Relaxed surfaces of YInO3 (P63cm)

Miller indices refer to the conventional cell with roughly a = 6.3 Å, c = 12.3 Å. A slab's termination, or an adsorbate's site, needn't be the most stable one. Unless it was free, the lattice is the bulk crystal's, which may come from another functional.

A (11-20) slab (18 In, 54 O and 18 Y atoms), relaxed in r2SCAN:
90
Lattice="10.892 0 0 0 12.2719 0 0 0 24.0277" pbc="T T F"
O 0 1.908 7.726
O 3.743 2.039 7.916
O 7.149 2.039 7.916
O 3.502 10.288 7.86
O 7.39 10.288 7.86
In 3.629 0.022 8.017
In 7.263 0.022 8.017
O 0 10.164 8.008
In 0 12.167 8.008
O 5.446 5.54 8.84
O 1.82 6.697 8.797
O 9.072 6.697 8.797
Y 5.446 3.244 8.928
Y 1.845 9.044 8.945
Y 9.047 9.044 8.945
Y 1.781 2.714 8.957
Y 9.111 2.714 8.957
Y 5.446 9.604 9.001
O 1.808 0.283 9.068
O 9.084 0.283 9.068
O 5.446 11.962 9.078
O 0 4.017 9.609
In 3.625 6.128 9.679
In 7.267 6.128 9.679
In 0 6.16 9.663
O 3.848 8.283 9.804
O 7.044 8.283 9.804
O 3.397 3.997 9.959
O 7.495 3.997 9.959
O 0 8.313 10.111
O 5.446 2.107 10.829
O 1.983 10.169 10.915
O 8.909 10.169 10.915
O 1.649 2.075 11.083
O 9.243 2.075 11.083
In 5.446 0.012 11.176
O 5.446 10.2 11.199
In 1.814 12.241 11.164
In 9.078 12.241 11.164
O 0 5.712 11.839
O 3.622 6.481 11.855
O 7.27 6.481 11.855
Y 3.624 2.858 12.021
Y 7.268 2.858 12.021
Y 0 3.322 12.006
Y 3.624 8.994 12.007
Y 7.268 8.994 12.007
Y 0 9.458 12.022
O 3.622 0.345 12.173
O 7.27 0.345 12.173
O 0 11.848 12.189
O 5.446 4.064 12.829
In 1.814 6.105 12.864
In 5.446 6.148 12.851
In 9.078 6.105 12.864
O 1.649 8.211 12.945
O 9.243 8.211 12.945
O 1.983 4.034 13.112
O 8.909 4.034 13.112
O 5.446 8.243 13.198
O 0 2.178 13.917
O 3.397 10.133 14.069
O 7.495 10.133 14.069
O 3.848 2.147 14.224
O 7.044 2.147 14.224
In 3.625 12.263 14.349
In 7.267 12.263 14.349
In 0 0.024 14.364
O 0 10.153 14.419
O 5.446 5.826 14.95
Y 5.446 3.468 15.027
O 1.808 6.419 14.96
O 9.084 6.419 14.96
Y 1.845 2.908 15.083
Y 9.047 2.908 15.083
Y 1.781 8.85 15.071
Y 9.111 8.85 15.071
Y 5.446 9.38 15.099
O 1.82 0.561 15.231
O 9.072 0.561 15.231
O 5.446 11.676 15.187
O 0 4.028 16.02
In 0 6.031 16.019
In 3.629 6.158 16.011
In 7.263 6.158 16.011
O 3.743 8.175 16.112
O 7.149 8.175 16.112
O 3.502 4.152 16.167
O 7.39 4.152 16.167
O 0 8.044 16.302

A (11-20) slab with OH added as an adsorbate (1 H, 18 In, 55 O and 18 Y atoms, net moment 1 μB), relaxed in r2SCAN with the first 51 atoms held:
92
Lattice="10.892 0 0 0 12.2719 0 0 0 24.0277" pbc="T T F"
O 0 1.908 6.476
O 3.502 10.288 6.61
O 7.39 10.288 6.61
O 3.743 2.039 6.666
O 7.149 2.039 6.666
In 3.629 0.022 6.767
In 7.263 0.022 6.767
O 0 10.164 6.758
In 0 12.167 6.758
O 1.82 6.697 7.547
O 9.072 6.697 7.547
O 5.446 5.54 7.59
Y 1.781 2.714 7.707
Y 9.111 2.714 7.707
Y 5.446 3.244 7.678
Y 1.845 9.044 7.695
Y 9.047 9.044 7.695
O 1.808 0.283 7.818
O 9.084 0.283 7.818
Y 5.446 9.604 7.751
O 5.446 11.962 7.828
O 0 4.017 8.359
In 3.625 6.128 8.429
In 7.267 6.128 8.429
In 0 6.16 8.413
O 3.848 8.283 8.554
O 7.044 8.283 8.554
O 3.397 3.997 8.709
O 7.495 3.997 8.709
O 0 8.313 8.861
O 5.446 2.107 9.579
O 1.983 10.169 9.665
O 8.909 10.169 9.665
O 1.649 2.075 9.833
O 9.243 2.075 9.833
In 5.446 0.012 9.926
O 5.446 10.2 9.949
In 1.814 12.241 9.914
In 9.078 12.241 9.914
O 0 5.712 10.589
O 3.622 6.481 10.605
O 7.27 6.481 10.605
Y 3.624 2.858 10.771
Y 7.268 2.858 10.771
Y 0 3.322 10.756
Y 3.624 8.994 10.757
Y 7.268 8.994 10.757
Y 0 9.458 10.772
O 3.622 0.345 10.923
O 7.27 0.345 10.923
O 0 11.848 10.939
O 5.446 4.047 11.549
In 5.446 6.15 11.592
In 1.828 6.101 11.669
In 9.064 6.101 11.669
O 1.646 8.202 11.704
O 9.247 8.201 11.705
O 1.969 4.022 11.868
O 8.923 4.022 11.868
O 5.446 8.264 11.927
O 0.001 2.163 12.683
O 3.373 10.17 12.783
O 7.52 10.17 12.782
O 3.848 2.134 12.963
O 7.044 2.135 12.963
In 0 0.01 13.116
In 3.625 12.267 13.085
In 7.267 12.267 13.085
O 0.001 10.169 13.172
O 5.447 5.824 13.63
Y 5.446 3.499 13.773
O 1.881 6.397 13.781
O 9.013 6.396 13.781
Y 1.804 8.824 13.841
Y 9.09 8.825 13.84
Y 5.447 9.372 13.846
Y 1.879 2.949 13.862
Y 9.015 2.948 13.862
O 5.446 11.685 13.921
O 1.816 0.576 13.979
O 9.076 0.575 13.979
In 0.001 6.039 14.734
O 0.001 4.027 14.756
O 3.745 8.238 14.805
O 7.15 8.237 14.804
O 3.509 4.122 14.886
O 7.384 4.121 14.886
In 3.787 6.18 14.942
In 7.108 6.179 14.94
O 0.001 8.053 15.034
O 5.445 6.119 16.396
H 5.445 5.293 16.891

A (11-20) slab with OH added as an adsorbate (1 H, 18 In, 55 O and 18 Y atoms, net moment 1 μB), relaxed in r2SCAN with the first 51 atoms held:
92
Lattice="10.892 0 0 0 12.2719 0 0 0 24.0277" pbc="T T F"
O 0 1.908 6.476
O 3.502 10.288 6.61
O 7.39 10.288 6.61
O 3.743 2.039 6.666
O 7.149 2.039 6.666
In 3.629 0.022 6.767
In 7.263 0.022 6.767
O 0 10.164 6.758
In 0 12.167 6.758
O 1.82 6.697 7.547
O 9.072 6.697 7.547
O 5.446 5.54 7.59
Y 1.781 2.714 7.707
Y 9.111 2.714 7.707
Y 5.446 3.244 7.678
Y 1.845 9.044 7.695
Y 9.047 9.044 7.695
O 1.808 0.283 7.818
O 9.084 0.283 7.818
Y 5.446 9.604 7.751
O 5.446 11.962 7.828
O 0 4.017 8.359
In 3.625 6.128 8.429
In 7.267 6.128 8.429
In 0 6.16 8.413
O 3.848 8.283 8.554
O 7.044 8.283 8.554
O 3.397 3.997 8.709
O 7.495 3.997 8.709
O 0 8.313 8.861
O 5.446 2.107 9.579
O 1.983 10.169 9.665
O 8.909 10.169 9.665
O 1.649 2.075 9.833
O 9.243 2.075 9.833
In 5.446 0.012 9.926
O 5.446 10.2 9.949
In 1.814 12.241 9.914
In 9.078 12.241 9.914
O 0 5.712 10.589
O 3.622 6.481 10.605
O 7.27 6.481 10.605
Y 3.624 2.858 10.771
Y 7.268 2.858 10.771
Y 0 3.322 10.756
Y 3.624 8.994 10.757
Y 7.268 8.994 10.757
Y 0 9.458 10.772
O 3.622 0.345 10.923
O 7.27 0.345 10.923
O 0 11.848 10.939
O 5.446 4.044 11.551
In 5.446 6.146 11.592
In 1.828 6.104 11.669
In 9.064 6.103 11.669
O 1.646 8.205 11.705
O 9.246 8.204 11.705
O 1.969 4.024 11.865
O 8.923 4.024 11.865
O 5.446 8.26 11.93
O 0 2.161 12.678
O 3.377 10.168 12.783
O 7.516 10.169 12.782
O 3.846 2.134 12.963
O 7.045 2.133 12.963
In 0 0.015 13.115
In 3.624 12.267 13.085
In 7.267 12.267 13.085
O -0.001 10.171 13.173
O 5.445 5.817 13.633
Y 5.447 3.496 13.782
O 1.881 6.409 13.781
O 9.01 6.409 13.781
Y 1.802 8.831 13.842
Y 9.089 8.831 13.842
Y 5.445 9.379 13.841
Y 1.873 2.948 13.857
Y 9.018 2.948 13.857
O 5.446 11.687 13.922
O 1.818 0.572 13.981
O 9.075 0.573 13.981
O 0 4.032 14.748
In 0 6.043 14.734
O 3.741 8.255 14.83
O 7.15 8.255 14.83
O 3.501 4.134 14.861
O 7.391 4.134 14.861
In 3.784 6.184 14.935
In 7.107 6.184 14.936
O 0 8.056 15.037
O 5.444 6.19 16.384
H 5.444 7.033 16.851

A (11-20) slab with OH added as an adsorbate (1 H, 18 In, 55 O and 18 Y atoms, net moment 1 μB), relaxed in r2SCAN with the first 51 atoms held:
92
Lattice="10.892 0 0 0 12.2719 0 0 0 24.0277" pbc="T T F"
O 0 1.908 6.476
O 3.502 10.288 6.61
O 7.39 10.288 6.61
O 3.743 2.039 6.666
O 7.149 2.039 6.666
In 3.629 0.022 6.767
In 7.263 0.022 6.767
O 0 10.164 6.758
In 0 12.167 6.758
O 1.82 6.697 7.547
O 9.072 6.697 7.547
O 5.446 5.54 7.59
Y 1.781 2.714 7.707
Y 9.111 2.714 7.707
Y 5.446 3.244 7.678
Y 1.845 9.044 7.695
Y 9.047 9.044 7.695
O 1.808 0.283 7.818
O 9.084 0.283 7.818
Y 5.446 9.604 7.751
O 5.446 11.962 7.828
O 0 4.017 8.359
In 3.625 6.128 8.429
In 7.267 6.128 8.429
In 0 6.16 8.413
O 3.848 8.283 8.554
O 7.044 8.283 8.554
O 3.397 3.997 8.709
O 7.495 3.997 8.709
O 0 8.313 8.861
O 5.446 2.107 9.579
O 1.983 10.169 9.665
O 8.909 10.169 9.665
O 1.649 2.075 9.833
O 9.243 2.075 9.833
In 5.446 0.012 9.926
O 5.446 10.2 9.949
In 1.814 12.241 9.914
In 9.078 12.241 9.914
O 0 5.712 10.589
O 3.622 6.481 10.605
O 7.27 6.481 10.605
Y 3.624 2.858 10.771
Y 7.268 2.858 10.771
Y 0 3.322 10.756
Y 3.624 8.994 10.757
Y 7.268 8.994 10.757
Y 0 9.458 10.772
O 3.622 0.345 10.923
O 7.27 0.345 10.923
O 0 11.848 10.939
O 5.435 4.054 11.587
In 5.444 6.147 11.6
In 9.079 6.105 11.611
In 1.804 6.156 11.629
O 1.647 8.248 11.733
O 9.238 8.207 11.688
O 8.924 4.025 11.869
O 1.984 4.064 11.859
O 5.465 8.232 11.951
O 0.043 2.167 12.692
O 3.467 10.144 12.712
O 7.5 10.149 12.817
O 3.798 2.129 13.011
O 7.04 2.161 12.968
In 7.256 0.003 13.097
In 10.802 0.013 13.085
O 10.839 10.177 13.143
In 3.627 12.23 13.13
O 5.452 5.809 13.696
O 1.813 6.395 13.729
O 9.083 6.416 13.708
Y 9.038 2.934 13.849
Y 1.848 3.039 13.834
Y 5.44 3.46 13.782
Y 9.105 8.849 13.812
Y 5.442 9.399 13.843
Y 1.808 9.005 13.905
O 1.744 0.559 13.964
O 9.043 0.598 14.004
O 5.46 11.702 13.959
In 3.64 6.184 14.749
O 10.88 4.064 14.775
In 0.004 6.077 14.772
In 7.26 6.163 14.756
O 3.772 8.186 14.846
O 3.511 4.174 14.934
O 7.385 4.152 14.922
O 7.148 8.177 14.857
O 0 8.086 15.052
O 2.408 10.979 15.073
H 2.022 11.432 15.831

A (11-20) slab with OH added as an adsorbate (1 H, 18 In, 55 O and 18 Y atoms, net moment 1 μB), relaxed in HSE06+D4 with the first 51 atoms held:
92
Lattice="10.892 0 0 0 12.2719 0 0 0 24.0277" pbc="T T F"
O 0 1.908 6.476
O 3.502 10.288 6.61
O 7.39 10.288 6.61
O 3.743 2.039 6.666
O 7.149 2.039 6.666
In 3.629 0.022 6.767
In 7.263 0.022 6.767
O 0 10.164 6.758
In 0 12.167 6.758
O 1.82 6.697 7.547
O 9.072 6.697 7.547
O 5.446 5.54 7.59
Y 1.781 2.714 7.707
Y 9.111 2.714 7.707
Y 5.446 3.244 7.678
Y 1.845 9.044 7.695
Y 9.047 9.044 7.695
O 1.808 0.283 7.818
O 9.084 0.283 7.818
Y 5.446 9.604 7.751
O 5.446 11.962 7.828
O 0 4.017 8.359
In 3.625 6.128 8.429
In 7.267 6.128 8.429
In 0 6.16 8.413
O 3.848 8.283 8.554
O 7.044 8.283 8.554
O 3.397 3.997 8.709
O 7.495 3.997 8.709
O 0 8.313 8.861
O 5.446 2.107 9.579
O 1.983 10.169 9.665
O 8.909 10.169 9.665
O 1.649 2.075 9.833
O 9.243 2.075 9.833
In 5.446 0.012 9.926
O 5.446 10.2 9.949
In 1.814 12.241 9.914
In 9.078 12.241 9.914
O 0 5.712 10.589
O 3.622 6.481 10.605
O 7.27 6.481 10.605
Y 3.624 2.858 10.771
Y 7.268 2.858 10.771
Y 0 3.322 10.756
Y 3.624 8.994 10.757
Y 7.268 8.994 10.757
Y 0 9.458 10.772
O 3.622 0.345 10.923
O 7.27 0.345 10.923
O 0 11.848 10.939
O 5.442 4.053 11.526
In 1.826 6.118 11.633
In 9.063 6.09 11.64
In 5.443 6.152 11.564
O 1.649 8.206 11.684
O 9.245 8.193 11.678
O 1.967 4.046 11.833
O 8.98 3.984 11.88
O 5.434 8.269 11.914
O 0.152 2.067 12.677
O 3.318 10.214 12.778
O 7.511 10.174 12.76
O 7.023 2.156 12.932
In 3.621 0.024 13.033
O 3.822 2.146 12.965
In 7.234 0.007 13.07
In 10.764 12.203 13.087
O 10.874 10.14 13.158
O 5.453 5.819 13.59
Y 5.447 3.51 13.739
O 1.871 6.377 13.741
O 8.991 6.398 13.732
Y 1.911 3.102 13.843
Y 1.795 8.807 13.803
Y 9.063 8.808 13.797
Y 5.445 9.398 13.806
O 9.031 0.609 13.943
O 1.68 0.689 13.864
Y 8.959 2.96 13.879
O 5.416 11.699 13.889
O 10.868 4.047 14.681
In 10.87 6.051 14.673
O 7.384 4.137 14.832
O 3.532 4.175 14.848
O 7.134 8.25 14.775
O 3.733 8.257 14.765
In 3.805 6.207 14.889
In 7.1 6.185 14.883
O 10.878 8.044 14.984
O 5.46 6.228 16.341
H 5.476 7.085 16.774

A (11-20) slab (18 In, 54 O and 18 Y atoms), relaxed in HSE06+D4 with the first 51 atoms held:
90
Lattice="10.892 0 0 0 12.2719 0 0 0 24.0277" pbc="T T F"
O 0 1.908 6.476
O 3.502 10.288 6.61
O 7.39 10.288 6.61
O 3.743 2.039 6.666
O 7.149 2.039 6.666
In 3.629 0.022 6.767
In 7.263 0.022 6.767
O 0 10.164 6.758
In 0 12.167 6.758
O 1.82 6.697 7.547
O 9.072 6.697 7.547
O 5.446 5.54 7.59
Y 1.781 2.714 7.707
Y 9.111 2.714 7.707
Y 5.446 3.244 7.678
Y 1.845 9.044 7.695
Y 9.047 9.044 7.695
O 1.808 0.283 7.818
O 9.084 0.283 7.818
Y 5.446 9.604 7.751
O 5.446 11.962 7.828
O 0 4.017 8.359
In 3.625 6.128 8.429
In 7.267 6.128 8.429
In 0 6.16 8.413
O 3.848 8.283 8.554
O 7.044 8.283 8.554
O 3.397 3.997 8.709
O 7.495 3.997 8.709
O 0 8.313 8.861
O 5.446 2.107 9.579
O 1.983 10.169 9.665
O 8.909 10.169 9.665
O 1.649 2.075 9.833
O 9.243 2.075 9.833
In 5.446 0.012 9.926
O 5.446 10.2 9.949
In 1.814 12.241 9.914
In 9.078 12.241 9.914
O 0 5.712 10.589
O 3.622 6.481 10.605
O 7.27 6.481 10.605
Y 3.624 2.858 10.771
Y 7.268 2.858 10.771
Y 0 3.322 10.756
Y 3.624 8.994 10.757
Y 7.268 8.994 10.757
Y 0 9.458 10.772
O 3.622 0.345 10.923
O 7.27 0.345 10.923
O 0 11.848 10.939
O 5.446 4.065 11.555
In 1.814 6.105 11.582
In 5.446 6.146 11.57
In 9.078 6.105 11.582
O 1.649 8.21 11.67
O 9.243 8.21 11.67
O 1.983 4.036 11.839
O 8.909 4.036 11.839
O 5.446 8.241 11.924
O 0 2.188 12.647
O 3.394 10.127 12.793
O 7.498 10.127 12.793
O 3.849 2.156 12.951
O 7.043 2.156 12.951
In 0 0.021 13.084
O 0 10.145 13.14
In 3.624 12.26 13.067
In 7.268 12.26 13.067
Y 5.446 3.474 13.737
O 5.446 5.824 13.653
O 1.808 6.415 13.662
O 9.084 6.415 13.662
Y 1.846 2.912 13.791
Y 9.046 2.912 13.791
Y 1.779 8.842 13.78
Y 9.113 8.842 13.78
Y 5.446 9.374 13.806
O 1.82 0.56 13.92
O 9.072 0.56 13.92
O 5.446 11.671 13.876
O 0 4.035 14.721
In 0 6.026 14.7
In 3.628 6.157 14.691
In 7.264 6.157 14.691
O 3.741 8.162 14.805
O 7.151 8.162 14.805
O 3.504 4.163 14.866
O 7.388 4.163 14.866
O 0 8.027 14.994

A (11-20) slab with OH added as an adsorbate (1 H, 18 In, 55 O and 18 Y atoms, net moment 1 μB), relaxed in HSE06+D4 with the first 51 atoms held:
92
Lattice="10.892 0 0 0 12.2719 0 0 0 24.0277" pbc="T T F"
O 0 1.908 6.476
O 3.502 10.288 6.61
O 7.39 10.288 6.61
O 3.743 2.039 6.666
O 7.149 2.039 6.666
In 3.629 0.022 6.767
In 7.263 0.022 6.767
O 0 10.164 6.758
In 0 12.167 6.758
O 1.82 6.697 7.547
O 9.072 6.697 7.547
O 5.446 5.54 7.59
Y 1.781 2.714 7.707
Y 9.111 2.714 7.707
Y 5.446 3.244 7.678
Y 1.845 9.044 7.695
Y 9.047 9.044 7.695
O 1.808 0.283 7.818
O 9.084 0.283 7.818
Y 5.446 9.604 7.751
O 5.446 11.962 7.828
O 0 4.017 8.359
In 3.625 6.128 8.429
In 7.267 6.128 8.429
In 0 6.16 8.413
O 3.848 8.283 8.554
O 7.044 8.283 8.554
O 3.397 3.997 8.709
O 7.495 3.997 8.709
O 0 8.313 8.861
O 5.446 2.107 9.579
O 1.983 10.169 9.665
O 8.909 10.169 9.665
O 1.649 2.075 9.833
O 9.243 2.075 9.833
In 5.446 0.012 9.926
O 5.446 10.2 9.949
In 1.814 12.241 9.914
In 9.078 12.241 9.914
O 0 5.712 10.589
O 3.622 6.481 10.605
O 7.27 6.481 10.605
Y 3.624 2.858 10.771
Y 7.268 2.858 10.771
Y 0 3.322 10.756
Y 3.624 8.994 10.757
Y 7.268 8.994 10.757
Y 0 9.458 10.772
O 3.622 0.345 10.923
O 7.27 0.345 10.923
O 0 11.848 10.939
O 5.446 4.047 11.525
In 1.833 6.092 11.631
In 5.446 6.147 11.565
In 9.059 6.092 11.631
O 1.646 8.187 11.673
O 9.246 8.187 11.673
O 1.956 4.006 11.858
O 8.936 4.006 11.857
O 5.446 8.259 11.909
O 0 2.274 12.763
O 3.359 10.156 12.764
O 7.534 10.156 12.764
O 3.86 2.131 12.948
O 7.032 2.131 12.948
In 3.632 12.252 13.049
In 7.26 12.252 13.049
In 0 12.147 13.135
O 0 10.092 13.152
O 5.446 5.806 13.591
Y 5.446 3.5 13.74
O 1.892 6.373 13.733
O 9 6.372 13.733
O 1.778 0.59 13.849
O 9.115 0.591 13.848
Y 1.815 8.776 13.798
Y 9.077 8.776 13.797
Y 5.446 9.374 13.804
Y 1.964 2.959 13.859
Y 8.929 2.959 13.858
O 5.446 11.673 13.88
O 0 4 14.637
In 0 6.015 14.638
O 3.521 4.134 14.849
O 7.371 4.134 14.848
O 3.747 8.23 14.777
O 7.145 8.231 14.777
In 3.799 6.175 14.892
In 7.093 6.175 14.892
O 0 8.005 14.981
O 5.446 6.199 16.346
H 5.446 7.052 16.786
